Relaxed surfaces of Ag3MgLi (P4/mmm)

Miller indices refer to the conventional cell with roughly a = 3.2 Å, c = 16.2 Å. A slab's termination, or an adsorbate's site, needn't be the most stable one. Unless it was free, the lattice is the bulk crystal's, which may come from another functional.

A (001) slab with O added as an adsorbate (24 Ag, 8 Li, 8 Mg and 1 O atoms), relaxed in r2SCAN with the first 20 atoms held:
41
Lattice="6.5338 0 0 0 6.5338 0 0 0 28.7574" pbc="T T F"
Ag 1.633 1.633 5.996
Ag 4.9 1.633 5.996
Ag 1.633 4.9 5.996
Ag 4.9 4.9 5.996
Li 0 0 7.38
Li 3.267 0 7.38
Li 0 3.267 7.38
Li 3.267 3.267 7.38
Ag 1.633 1.633 8.921
Ag 4.9 1.633 8.921
Ag 1.633 4.9 8.921
Ag 4.9 4.9 8.921
Mg 0 0 10.59
Mg 3.267 0 10.59
Mg 0 3.267 10.59
Mg 3.267 3.267 10.59
Ag 1.633 1.633 12.229
Ag 4.9 1.633 12.229
Ag 1.633 4.9 12.229
Ag 4.9 4.9 12.229
Ag 0.02 0.02 13.871
Ag 3.247 0.02 13.871
Ag 0.02 3.247 13.871
Ag 3.247 3.247 13.871
Ag 4.9 4.9 15.447
Ag 4.9 1.633 15.521
Ag 1.633 4.9 15.521
Ag 1.633 1.633 15.599
Mg 3.333 3.333 17.147
Mg 6.468 3.333 17.147
Mg 3.333 6.468 17.147
Mg 6.468 6.468 17.147
Ag 1.633 1.633 18.474
Ag 4.9 1.633 18.778
Ag 1.633 4.9 18.778
Ag 4.9 4.9 19.02
Li 0.33 0.33 20.491
Li 2.937 0.33 20.491
Li 0.33 2.937 20.491
Li 2.937 2.937 20.491
O 1.633 1.633 20.758

A (001) slab (24 Ag, 8 Li and 8 Mg atoms), relaxed in r2SCAN with the first 20 atoms held:
40
Lattice="6.5338 0 0 0 6.5338 0 0 0 28.7574" pbc="T T F"
Ag 1.633 1.633 5.996
Ag 4.9 1.633 5.996
Ag 1.633 4.9 5.996
Ag 4.9 4.9 5.996
Li 0 0 7.38
Li 3.267 0 7.38
Li 0 3.267 7.38
Li 3.267 3.267 7.38
Ag 1.633 1.633 8.921
Ag 4.9 1.633 8.921
Ag 1.633 4.9 8.921
Ag 4.9 4.9 8.921
Mg 0 0 10.59
Mg 3.267 0 10.59
Mg 0 3.267 10.59
Mg 3.267 3.267 10.59
Ag 1.633 1.633 12.229
Ag 4.9 1.633 12.229
Ag 1.633 4.9 12.229
Ag 4.9 4.9 12.229
Ag 0.002 0.002 13.875
Ag 3.265 0.002 13.875
Ag 0.002 3.265 13.875
Ag 3.265 3.265 13.875
Ag 1.633 1.633 15.54
Ag 4.9 1.633 15.525
Ag 1.633 4.9 15.525
Ag 4.9 4.9 15.527
Mg 3.271 3.271 17.135
Mg 6.53 3.271 17.135
Mg 3.271 6.53 17.135
Mg 6.53 6.53 17.135
Ag 1.633 1.633 18.781
Ag 4.9 1.633 18.795
Ag 1.633 4.9 18.795
Ag 4.9 4.9 18.813
Li 0.007 0.007 20.296
Li 3.26 0.007 20.296
Li 0.007 3.26 20.296
Li 3.26 3.26 20.296
